Relaxed structures: Pbam PbZrO3(001) on C2/m Ga2O3(100)

1 cell of PbZrO3(001) on 4 of Ga2O3(100), with [100] along [001]; the film is strained by +3.0% and −1.2% in the plane and −0.6% along its normal. The learned potential PET-MAD placed the film on the substrate, for up to three pairs of terminations. DFT then relaxed up to 6 Å on each side of the interface, with the rest of the substrate held and the rest of the film rigid, and the same atoms of each slab alone.

The interface (64 Ga, 168 O, 24 Pb and 24 Zr atoms), relaxed in r2SCAN+rVV10:
280
Lattice="0 5.807 0 -12.1587 0 0 0 0 60.48" pbc="T T F"
O -10.641 1.219 6.999
O -7.601 1.219 6.999
O -4.562 1.219 6.999
O -1.522 1.219 6.999
O -10.639 4.522 7.018
O -7.599 4.522 7.018
O -4.56 4.522 7.018
O -1.52 4.522 7.018
Ga -9.121 5.777 7.276
Ga -6.081 5.777 7.276
Ga -3.042 5.777 7.276
Ga -0.002 5.777 7.276
Ga -10.639 2.866 7.877
Ga -7.6 2.866 7.877
Ga -4.56 2.866 7.877
Ga -1.52 2.866 7.877
O -9.12 2.854 8.939
O -6.08 2.854 8.939
O -3.04 2.854 8.939
O 0 2.854 8.939
O -9.119 5.8 9.167
O -6.079 5.8 9.167
O -3.04 5.8 9.167
O 0 5.8 9.167
Ga -10.639 5.769 10.182
Ga -7.599 5.769 10.182
Ga -4.559 5.769 10.182
Ga -1.52 5.769 10.182
Ga -9.121 2.958 10.888
Ga -6.081 2.958 10.888
Ga -3.042 2.958 10.888
Ga -0.002 2.958 10.888
O -10.641 4.153 11.022
O -7.601 4.153 11.022
O -4.561 4.153 11.022
O -1.522 4.153 11.022
O -10.64 1.573 11.092
O -7.6 1.573 11.092
O -4.561 1.573 11.092
O -1.521 1.573 11.092
O -9.119 2.749 12.911
O -6.079 2.749 12.911
O -3.04 2.749 12.911
O 0 2.749 12.911
O -9.119 0.141 12.999
O -6.079 0.141 12.999
O -3.04 0.141 12.999
O 0 0.141 12.999
Ga -10.639 1.353 13.079
Ga -7.599 1.353 13.079
Ga -4.559 1.353 13.079
Ga -1.52 1.353 13.079
Ga -9.119 4.341 13.887
Ga -6.079 4.341 13.887
Ga -3.04 4.341 13.887
Ga 0 4.341 13.887
O -10.639 4.299 14.926
O -7.599 4.299 14.926
O -4.559 4.299 14.926
O -1.52 4.299 14.926
O -10.639 1.485 15.009
O -7.599 1.485 15.009
O -4.559 1.485 15.009
O -1.52 1.485 15.009
Ga -9.119 1.442 16.048
Ga -6.079 1.442 16.048
Ga -3.04 1.442 16.048
Ga 0 1.442 16.048
Ga -10.639 4.431 16.856
Ga -7.599 4.431 16.856
Ga -4.559 4.431 16.856
Ga -1.52 4.431 16.856
O -9.119 5.643 16.936
O -6.079 5.643 16.936
O -3.04 5.643 16.936
O 0 5.643 16.936
O -9.119 3.035 17.024
O -6.079 3.035 17.024
O -3.04 3.035 17.024
O 0 3.035 17.024
O -10.639 1.599 18.94
O -7.599 1.599 18.94
O -4.559 1.599 18.94
O -1.52 1.599 18.94
O -10.639 4.206 18.852
O -7.599 4.206 18.852
O -4.559 4.206 18.852
O -1.52 4.206 18.852
Ga -9.119 2.811 19.02
Ga -6.079 2.811 19.02
Ga -3.04 2.811 19.02
Ga 0 2.811 19.02
Ga -10.639 5.799 19.828
Ga -7.599 5.799 19.828
Ga -4.559 5.799 19.828
Ga -1.52 5.799 19.828
O -9.119 5.756 20.867
O -6.079 5.756 20.867
O -3.04 5.756 20.867
O 0 5.756 20.867
O -9.119 2.943 20.951
O -6.079 2.943 20.951
O -3.04 2.943 20.951
O 0 2.943 20.951
Ga -10.639 2.9 21.989
Ga -7.599 2.9 21.989
Ga -4.559 2.9 21.989
Ga -1.52 2.9 21.989
Ga -9.119 0.081 22.797
Ga -6.079 0.081 22.797
Ga -3.04 0.081 22.797
Ga 0 0.081 22.797
O -10.639 1.293 22.877
O -7.599 1.293 22.877
O -4.559 1.293 22.877
O -1.52 1.293 22.877
O -10.639 4.492 22.965
O -7.599 4.492 22.965
O -4.559 4.492 22.965
O -1.52 4.492 22.965
O -12.15 5.667 24.802
O -9.125 5.657 24.788
O -6.073 5.662 24.789
O -3.044 5.663 24.803
O -3.042 3.049 24.891
O -12.153 3.051 24.898
O -9.124 3.053 24.861
O -6.075 3.061 24.867
Ga -10.64 4.261 24.949
Ga -7.601 4.256 24.938
Ga -4.555 4.263 24.951
Ga -1.519 4.255 24.951
Ga -9.139 1.449 25.742
Ga -6.061 1.453 25.744
Ga -12.152 1.447 25.801
Ga -3.043 1.445 25.796
O -7.601 1.429 26.745
O -10.62 1.418 26.828
O -4.574 1.437 26.823
O -1.52 1.428 26.813
O -10.621 4.37 26.884
O -7.6 4.376 26.858
O -4.577 4.379 26.886
O -1.521 4.377 26.869
Ga -6.096 4.276 27.896
Ga 0.001 4.265 27.883
Ga -9.104 4.443 27.897
Ga -3.042 4.449 27.891
Ga -7.596 1.443 28.643
O -12.151 2.662 28.742
O -9.071 0.237 28.796
O -3.045 0.24 28.758
Ga -10.642 1.432 28.803
Ga -4.557 1.472 28.79
Ga -1.522 1.453 28.775
O -6.131 2.664 28.769
O -6.157 0.044 28.933
O -0.002 0.021 28.91
O -9.048 2.861 28.929
O -3.034 2.875 28.898
O -4.595 1.46 30.732
O -10.61 1.446 30.751
O -1.51 1.462 30.769
Zr -3.031 2.933 31.135
Zr -9.145 3.034 31.125
Zr -5.985 5.683 31.132
Zr -0.019 5.771 31.124
O -10.695 4.345 31.219
O -4.537 4.32 31.154
O -7.605 1.466 31.265
O -7.609 4.381 31.405
O -1.519 4.353 31.453
Pb -9.006 0.224 32.898
Pb -6.112 2.674 32.951
Pb -12.072 2.968 33.021
O -5.705 0.265 33.101
O -11.996 0.362 33.081
O -3.274 2.579 33.084
O -9.507 2.655 33.096
Pb -2.966 5.703 33.221
O -7.611 1.441 34.732
O -1.5 4.314 34.703
O -7.583 4.344 34.902
Zr -12.156 0.03 35.136
O -1.608 1.35 35.089
Zr -3.009 2.843 35.136
Zr -9.08 2.938 35.127
Zr -6.109 5.774 35.129
O -4.381 4.564 35.246
O -10.773 4.185 35.273
O -10.56 1.31 35.481
O -4.686 1.635 35.465
Pb -9.203 0.265 37.169
O -6.445 0.285 37.166
O -8.758 2.627 37.166
Pb -5.983 2.648 37.165
Pb -12.093 3.15 37.17
O -2.677 3.201 37.166
O -0.362 5.51 37.166
Pb -3.089 5.557 37.164
O -10.508 1.279 38.929
O -4.692 1.632 38.931
O -10.771 4.179 38.938
O -4.427 4.534 38.936
Zr 0.001 0.066 39.205
Zr -3.037 2.841 39.206
Zr -9.108 2.977 39.206
Zr -6.086 5.738 39.205
O -1.519 1.452 39.382
O -7.597 4.356 39.399
O -7.601 1.452 39.6
O -1.521 4.358 39.599
O -5.692 0.171 41.239
Pb -9.072 0.299 41.243
Pb -6.114 2.608 41.236
O -9.51 2.739 41.239
O -3.412 3.041 41.239
Pb -0.059 3.19 41.242
Pb -2.962 5.526 41.238
O -11.788 5.67 41.239
O -7.599 1.456 42.878
O -1.524 4.361 42.878
O -1.516 1.455 43.095
O -7.602 4.361 43.078
Zr -12.157 0.067 43.273
Zr -3.036 2.84 43.273
Zr -9.108 2.977 43.272
Zr -6.087 5.738 43.273
O -10.506 1.276 43.547
O -4.687 1.628 43.548
O -10.774 4.175 43.537
O -4.43 4.531 43.543
Pb -9.203 0.265 45.314
O -6.445 0.285 45.311
O -8.758 2.627 45.311
Pb -5.983 2.648 45.31
Pb -12.093 3.15 45.315
O -2.677 3.201 45.311
O -0.362 5.51 45.311
Pb -3.089 5.557 45.309
O -10.508 1.279 47.074
O -4.692 1.632 47.076
O -10.771 4.179 47.083
O -4.427 4.534 47.081
Zr 0.001 0.066 47.35
Zr -3.037 2.841 47.351
Zr -9.108 2.977 47.352
Zr -6.086 5.738 47.35
O -1.519 1.452 47.527
O -7.597 4.356 47.544
O -7.601 1.452 47.745
O -1.521 4.358 47.745
O -5.709 0.149 49.387
Pb -9.042 0.301 49.386
Pb -6.148 2.606 49.369
O -9.494 2.762 49.388
O -3.408 3.041 49.387
Pb -0.065 3.206 49.381
Pb -2.958 5.517 49.369
O -11.787 5.667 49.387
O -7.591 1.467 50.906
O -1.528 4.368 50.906
Zr -12.124 0.043 51.443
O -1.511 1.46 51.399
Zr -9.153 2.946 51.443
Zr -3.073 2.869 51.443
O -7.616 4.374 51.397
Zr -6.045 5.771 51.443
O -10.386 1.138 51.71
O -4.793 1.75 51.718
O -10.893 4.04 51.705
O -4.328 4.65 51.714
O -6.62 0.419 53.388
O -8.583 2.49 53.387
O -2.496 3.326 53.387
O -0.528 5.392 53.388
Pb -8.929 0.283 53.469
Pb -6.27 2.618 53.466
Pb -0.184 3.189 53.47
Pb -2.843 5.53 53.454

The strained slab of Pbam PbZrO3(001) alone (72 O, 24 Pb and 24 Zr atoms), relaxed in r2SCAN+rVV10:
120
Lattice="0 5.807 0 -12.1587 0 0 0 0 35.84" pbc="T T F"
O -10.569 1.428 6.595
O -4.631 1.476 6.607
O -10.711 4.327 6.612
O -4.485 4.382 6.612
Zr -12.016 0.073 6.942
Zr -3.177 2.832 6.942
Zr -9.257 2.972 6.948
Zr -5.945 5.737 6.948
O -1.52 1.449 7.047
O -7.594 4.346 7.052
O -7.599 1.446 7.196
O -1.518 4.353 7.189
Pb -6.312 2.765 8.726
Pb -0.231 3.049 8.726
Pb -2.807 5.668 8.714
Pb -8.881 0.149 8.751
O -5.72 0.012 8.869
O -9.482 2.877 8.869
O -3.392 2.911 8.866
O -11.803 5.797 8.866
O -7.6 1.451 10.456
O -1.52 4.356 10.455
O -1.518 1.452 10.7
O -7.6 4.357 10.677
Zr -12.147 0.049 10.923
Zr -3.048 2.855 10.922
Zr -9.129 2.96 10.928
Zr -6.064 5.755 10.93
O -10.542 1.319 11.23
O -4.652 1.582 11.232
O -10.739 4.22 11.224
O -4.461 4.486 11.229
Pb -9.203 0.264 12.946
O -6.445 0.284 12.943
O -8.758 2.626 12.943
Pb -5.983 2.648 12.941
Pb -12.093 3.149 12.947
O -2.678 3.2 12.943
O -0.363 5.509 12.943
Pb -3.089 5.556 12.941
O -10.509 1.278 14.706
O -4.692 1.632 14.708
O -10.771 4.178 14.715
O -4.427 4.534 14.713
Zr 0 0.066 14.982
Zr -3.037 2.84 14.983
Zr -9.109 2.976 14.983
Zr -6.087 5.737 14.982
O -1.52 1.451 15.159
O -7.598 4.356 15.176
O -7.601 1.452 15.377
O -1.521 4.357 15.376
O -5.693 0.17 17.015
Pb -9.072 0.298 17.02
Pb -6.114 2.608 17.013
O -9.51 2.739 17.016
O -3.413 3.04 17.016
Pb -0.06 3.189 17.019
Pb -2.963 5.525 17.015
O -11.789 5.669 17.016
O -7.599 1.455 18.655
O -1.524 4.36 18.655
O -1.516 1.455 18.872
O -7.602 4.361 18.854
Zr -3.037 2.839 19.049
Zr -9.108 2.977 19.049
Zr -6.087 5.738 19.05
Zr 0.001 0.066 19.05
O -10.506 1.275 19.324
O -4.687 1.627 19.325
O -10.774 4.174 19.314
O -4.431 4.531 19.32
Pb -9.203 0.264 21.091
O -6.445 0.284 21.088
O -8.758 2.626 21.088
Pb -5.983 2.648 21.087
Pb -12.093 3.149 21.092
O -2.678 3.2 21.088
O -0.363 5.509 21.088
Pb -3.089 5.556 21.086
O -10.509 1.278 22.851
O -4.692 1.632 22.853
O -10.771 4.178 22.86
O -4.427 4.534 22.858
Zr 0 0.066 23.127
Zr -3.037 2.84 23.128
Zr -9.109 2.976 23.129
Zr -6.087 5.737 23.128
O -1.52 1.451 23.304
O -7.598 4.356 23.321
O -7.601 1.452 23.522
O -1.521 4.357 23.522
Pb -6.149 2.605 25.146
Pb -2.958 5.516 25.145
O -5.709 0.149 25.164
Pb -9.043 0.3 25.163
O -9.495 2.761 25.165
O -3.409 3.04 25.164
Pb -0.065 3.205 25.158
O -11.788 5.666 25.164
O -7.591 1.466 26.683
O -1.529 4.367 26.683
Zr -12.124 0.042 27.22
O -1.511 1.459 27.176
Zr -9.153 2.945 27.22
Zr -3.074 2.868 27.22
O -7.617 4.373 27.174
Zr -6.045 5.77 27.22
O -10.386 1.137 27.487
O -4.794 1.749 27.494
O -10.893 4.04 27.482
O -4.328 4.65 27.491
Pb -8.929 0.283 29.246
O -6.62 0.419 29.165
O -8.584 2.489 29.164
Pb -6.27 2.618 29.242
Pb -0.185 3.189 29.247
O -2.496 3.325 29.163
O -0.528 5.391 29.165
Pb -2.843 5.529 29.231

The interface (64 Ga, 168 O, 24 Pb and 24 Zr atoms), relaxed in r2SCAN+rVV10:
280
Lattice="0 5.807 0 -12.1587 0 0 0 0 60.48" pbc="T T F"
O -10.641 1.219 7.019
O -7.601 1.219 7.019
O -4.562 1.219 7.019
O -1.522 1.219 7.019
O -10.639 4.522 7.037
O -7.599 4.522 7.037
O -4.56 4.522 7.037
O -1.52 4.522 7.037
Ga -9.121 5.777 7.296
Ga -6.081 5.777 7.296
Ga -3.042 5.777 7.296
Ga -0.002 5.777 7.296
Ga -10.639 2.866 7.897
Ga -7.6 2.866 7.897
Ga -4.56 2.866 7.897
Ga -1.52 2.866 7.897
O -9.12 2.854 8.959
O -6.08 2.854 8.959
O -3.04 2.854 8.959
O 0 2.854 8.959
O -9.119 5.8 9.187
O -6.079 5.8 9.187
O -3.04 5.8 9.187
O 0 5.8 9.187
Ga -10.639 5.769 10.201
Ga -7.599 5.769 10.201
Ga -4.559 5.769 10.201
Ga -1.52 5.769 10.201
Ga -9.121 2.958 10.907
Ga -6.081 2.958 10.907
Ga -3.042 2.958 10.907
Ga -0.002 2.958 10.907
O -10.641 4.153 11.042
O -7.601 4.153 11.042
O -4.561 4.153 11.042
O -1.522 4.153 11.042
O -10.64 1.573 11.112
O -7.6 1.573 11.112
O -4.561 1.573 11.112
O -1.521 1.573 11.112
O -9.119 2.749 12.931
O -6.079 2.749 12.931
O -3.04 2.749 12.931
O 0 2.749 12.931
O -9.119 0.141 13.019
O -6.079 0.141 13.019
O -3.04 0.141 13.019
O 0 0.141 13.019
Ga -10.639 1.353 13.099
Ga -7.599 1.353 13.099
Ga -4.559 1.353 13.099
Ga -1.52 1.353 13.099
Ga -9.119 4.341 13.906
Ga -6.079 4.341 13.906
Ga -3.04 4.341 13.906
Ga 0 4.341 13.906
O -10.639 4.299 14.945
O -7.599 4.299 14.945
O -4.559 4.299 14.945
O -1.52 4.299 14.945
O -10.639 1.485 15.029
O -7.599 1.485 15.029
O -4.559 1.485 15.029
O -1.52 1.485 15.029
Ga -9.119 1.442 16.068
Ga -6.079 1.442 16.068
Ga -3.04 1.442 16.068
Ga 0 1.442 16.068
Ga -10.639 4.431 16.875
Ga -7.599 4.431 16.875
Ga -4.559 4.431 16.875
Ga -1.52 4.431 16.875
O -9.119 3.035 17.043
O -6.079 3.035 17.043
O -3.04 3.035 17.043
O 0 3.035 17.043
O -9.119 5.643 16.955
O -6.079 5.643 16.955
O -3.04 5.643 16.955
O 0 5.643 16.955
O -10.639 4.206 18.872
O -7.599 4.206 18.872
O -4.559 4.206 18.872
O -1.52 4.206 18.872
O -10.639 1.599 18.96
O -7.599 1.599 18.96
O -4.559 1.599 18.96
O -1.52 1.599 18.96
Ga -9.119 2.811 19.04
Ga -6.079 2.811 19.04
Ga -3.04 2.811 19.04
Ga 0 2.811 19.04
Ga -10.639 5.799 19.848
Ga -7.599 5.799 19.848
Ga -4.559 5.799 19.848
Ga -1.52 5.799 19.848
O -9.119 5.756 20.887
O -6.079 5.756 20.887
O -3.04 5.756 20.887
O 0 5.756 20.887
O -9.119 2.943 20.97
O -6.079 2.943 20.97
O -3.04 2.943 20.97
O 0 2.943 20.97
Ga -10.639 2.9 22.009
Ga -7.599 2.9 22.009
Ga -4.559 2.9 22.009
Ga -1.52 2.9 22.009
Ga -9.119 0.081 22.817
Ga -6.079 0.081 22.817
Ga -3.04 0.081 22.817
Ga 0 0.081 22.817
O -10.639 1.293 22.897
O -7.599 1.293 22.897
O -4.559 1.293 22.897
O -1.52 1.293 22.897
O -10.639 4.492 22.985
O -7.599 4.492 22.985
O -4.559 4.492 22.985
O -1.52 4.492 22.985
O -9.117 5.665 24.811
O -6.082 5.661 24.812
O -3.04 5.666 24.811
O 0 5.662 24.814
O -9.116 3.046 24.893
O -6.081 3.042 24.889
O -3.04 3.049 24.894
O -0.002 3.049 24.888
Ga -10.636 4.254 24.963
Ga -7.598 4.254 24.962
Ga -4.561 4.253 24.96
Ga -1.521 4.258 24.966
Ga -9.115 1.445 25.799
Ga -6.082 1.444 25.798
Ga -3.047 1.448 25.797
Ga 0 1.449 25.79
O -10.64 1.437 26.824
O -7.598 1.416 26.84
O -4.565 1.419 26.832
O -1.521 1.431 26.826
O -10.629 4.376 26.886
O -7.601 4.375 26.887
O -4.558 4.379 26.879
O -1.521 4.382 26.894
Ga -9.114 4.256 27.903
Ga -3.045 4.269 27.9
Ga -6.077 4.445 27.886
Ga -12.151 4.461 27.894
O -12.146 0.244 28.784
O -6.073 0.213 28.807
Ga -7.599 1.42 28.804
Ga -4.563 1.442 28.801
Ga -1.527 1.446 28.772
Ga -10.656 1.485 28.78
O -9.112 2.659 28.787
O -3.056 2.667 28.763
O -9.132 0.019 28.936
O -3.06 0.026 28.941
O -12.139 2.896 28.929
O -6.074 2.868 28.911
O -1.53 1.469 30.727
O -7.576 1.425 30.819
O -10.648 1.468 30.829
O -4.591 1.47 30.868
Zr -6.097 3.048 31.082
Zr -0.125 2.979 31.134
Zr -9.24 5.797 31.107
Zr -3.012 5.771 31.138
O -7.628 4.38 31.194
O -1.532 4.393 31.244
O -4.591 4.424 31.385
O -10.628 4.301 31.45
Pb -6.273 0.144 32.641
Pb -9.249 3.096 32.939
O -8.854 0.097 33.093
O -2.758 0.412 33.103
O -0.2 2.516 33.096
O -6.2 2.681 33.072
Pb -0.162 0.109 33.244
Pb -3.273 2.865 33.206
O -10.483 4.171 34.8
O -4.614 4.441 34.838
O -10.831 1.237 35
O -4.403 1.647 35.007
Zr -12.127 2.952 35.143
O -1.478 4.411 35.085
Zr -3.131 5.784 35.139
Zr -9.13 0.096 35.159
Zr -6.111 2.868 35.155
O -7.621 1.477 35.404
O -1.521 1.467 35.537
O -7.601 4.369 35.538
O -3.412 0.151 37.176
Pb -0.059 0.299 37.18
Pb -2.962 2.635 37.176
O -11.788 2.78 37.176
O -5.692 3.087 37.176
Pb -9.072 3.216 37.18
Pb -6.114 5.525 37.173
O -9.51 5.656 37.177
O -1.524 1.471 38.816
O -7.599 4.373 38.816
O -7.602 1.471 39.015
O -1.516 4.372 39.033
Zr -9.108 0.087 39.21
Zr -6.087 2.848 39.21
Zr -12.157 2.983 39.211
Zr -3.036 5.756 39.21
O -10.774 1.285 39.475
O -4.43 1.641 39.481
O -10.506 4.193 39.485
O -4.687 4.544 39.486
O -2.677 0.311 41.249
O -0.362 2.619 41.249
Pb -3.089 2.666 41.247
O -6.445 3.202 41.249
O -8.758 5.543 41.249
Pb -5.983 5.565 41.248
Pb -12.093 0.259 41.253
Pb -9.203 3.182 41.252
O -10.771 1.289 43.021
O -4.427 1.644 43.019
O -10.508 4.196 43.012
O -4.692 4.549 43.014
Zr -9.108 0.086 43.289
Zr -6.086 2.848 43.288
Zr 0.001 2.983 43.288
Zr -3.037 5.757 43.289
O -7.597 1.466 43.482
O -1.519 4.369 43.465
O -1.521 1.467 43.682
O -7.601 4.369 43.683
O -3.412 0.151 45.322
Pb -0.059 0.299 45.325
Pb -2.962 2.635 45.321
O -11.788 2.78 45.322
O -5.692 3.087 45.322
Pb -9.072 3.216 45.326
Pb -6.114 5.525 45.319
O -9.51 5.656 45.322
O -1.524 1.471 46.961
O -7.599 4.373 46.961
O -7.602 1.471 47.161
O -1.516 4.372 47.178
Zr -9.108 0.087 47.355
Zr -6.087 2.848 47.356
Zr -12.157 2.983 47.356
Zr -3.036 5.756 47.356
O -10.774 1.285 47.62
O -4.43 1.641 47.626
O -10.506 4.193 47.63
O -4.687 4.544 47.631
Pb -12.069 0.259 49.384
O -2.739 0.326 49.399
O -0.292 2.607 49.4
Pb -3.125 2.671 49.381
Pb -9.202 3.172 49.385
O -6.378 3.223 49.397
O -8.826 5.521 49.399
Pb -5.987 5.571 49.385
O -4.796 4.741 51.246
O -10.884 1.087 51.254
O -4.315 1.84 51.251
O -10.388 3.992 51.255
Zr -9.043 0.05 51.474
Zr -6.153 2.887 51.473
Zr -0.074 2.949 51.472
Zr -2.963 5.79 51.471
O -7.604 1.474 51.62
O -1.518 4.369 51.612
O -1.519 1.466 51.794
O -7.592 4.376 51.789
O -3.569 0.256 53.426
Pb -11.872 0.41 53.419
Pb -3.318 2.523 53.415
O -11.626 2.676 53.428
O -5.546 3.166 53.426
Pb -9.399 3.313 53.415
Pb -5.796 5.429 53.42
O -9.646 5.58 53.43

The strained slab of Pbam PbZrO3(001) alone (72 O, 24 Pb and 24 Zr atoms), relaxed in r2SCAN+rVV10:
120
Lattice="0 5.807 0 -12.1587 0 0 0 0 35.84" pbc="T T F"
O -1.524 1.479 6.589
O -7.607 4.381 6.598
O -7.601 1.478 6.711
O -1.525 4.381 6.711
Zr -8.984 0.024 7.004
Zr -2.901 0.037 7.002
Zr -6.225 2.942 7.005
Zr -0.144 2.923 7.002
O -10.659 1.42 7.191
O -4.548 1.538 7.197
O -10.628 4.323 7.194
O -4.579 4.441 7.195
Pb -11.916 0.115 8.791
Pb -3.291 2.848 8.788
Pb -9.365 3.026 8.788
Pb -5.838 5.754 8.786
O -2.674 0.171 8.921
O -0.372 2.784 8.92
O -6.449 3.072 8.924
O -8.762 5.692 8.924
O -10.718 1.374 10.635
O -4.495 1.581 10.628
O -10.572 4.279 10.623
O -4.635 4.488 10.626
Zr -9.102 0.095 10.982
Zr -6.103 2.867 10.98
Zr -0.02 2.996 10.974
Zr -3.026 5.771 10.975
O -7.603 1.48 11.229
O -1.524 4.383 11.226
O -1.526 1.481 11.358
O -7.606 4.383 11.358
O -3.418 0.165 12.997
Pb -0.065 0.313 13.001
Pb -2.967 2.649 12.997
O -11.793 2.793 12.997
O -5.698 3.101 12.997
Pb -9.077 3.23 13.001
Pb -6.119 5.539 12.994
O -9.515 5.67 12.997
O -1.529 1.484 14.636
O -7.604 4.386 14.636
O -7.607 1.485 14.836
O -1.521 4.386 14.853
Zr -9.113 0.101 15.031
Zr -6.092 2.862 15.031
Zr -0.004 2.997 15.031
Zr -3.042 5.77 15.031
O -10.779 1.298 15.295
O -4.436 1.655 15.301
O -10.511 4.206 15.306
O -4.692 4.558 15.306
Pb -12.098 0.273 17.073
O -2.682 0.325 17.07
O -0.367 2.633 17.07
Pb -3.094 2.68 17.068
Pb -9.208 3.195 17.073
O -6.45 3.215 17.07
O -8.763 5.557 17.07
Pb -5.988 5.579 17.068
O -10.776 1.303 18.842
O -4.432 1.658 18.84
O -10.513 4.209 18.833
O -4.697 4.563 18.835
Zr -9.113 0.1 19.11
Zr -6.091 2.861 19.109
Zr -0.004 2.997 19.108
Zr -3.042 5.771 19.109
O -7.602 1.48 19.302
O -1.524 4.382 19.285
O -1.526 1.481 19.503
O -7.606 4.383 19.504
O -3.418 0.165 21.142
Pb -0.065 0.313 21.146
Pb -2.967 2.649 21.142
O -11.793 2.793 21.143
O -5.698 3.101 21.142
Pb -9.077 3.23 21.146
Pb -6.119 5.539 21.139
O -9.515 5.67 21.143
O -1.529 1.484 22.782
O -7.604 4.386 22.782
O -7.607 1.485 22.981
O -1.521 4.386 22.999
Zr -9.113 0.101 23.176
Zr -6.092 2.862 23.176
Zr -0.004 2.997 23.177
Zr -3.042 5.77 23.176
O -10.779 1.298 23.441
O -4.436 1.655 23.447
O -10.511 4.206 23.451
O -4.692 4.558 23.452
Pb -12.074 0.273 25.205
O -2.745 0.34 25.22
O -0.297 2.62 25.221
Pb -3.13 2.684 25.202
Pb -9.207 3.186 25.206
O -6.383 3.236 25.218
O -8.831 5.535 25.22
Pb -5.992 5.585 25.205
O -10.889 1.101 27.074
O -4.32 1.854 27.072
O -10.394 4.006 27.075
O -4.802 4.755 27.066
Zr -9.049 0.064 27.295
Zr -6.158 2.901 27.293
Zr -0.079 2.962 27.293
Zr -2.968 5.803 27.292
O -7.609 1.488 27.441
O -1.523 4.383 27.433
O -1.524 1.48 27.615
O -7.598 4.39 27.61
O -3.574 0.27 29.247
Pb -11.877 0.424 29.24
Pb -3.324 2.536 29.236
O -11.631 2.69 29.249
O -5.551 3.18 29.247
Pb -9.405 3.326 29.236
Pb -5.802 5.443 29.241
O -9.651 5.593 29.251
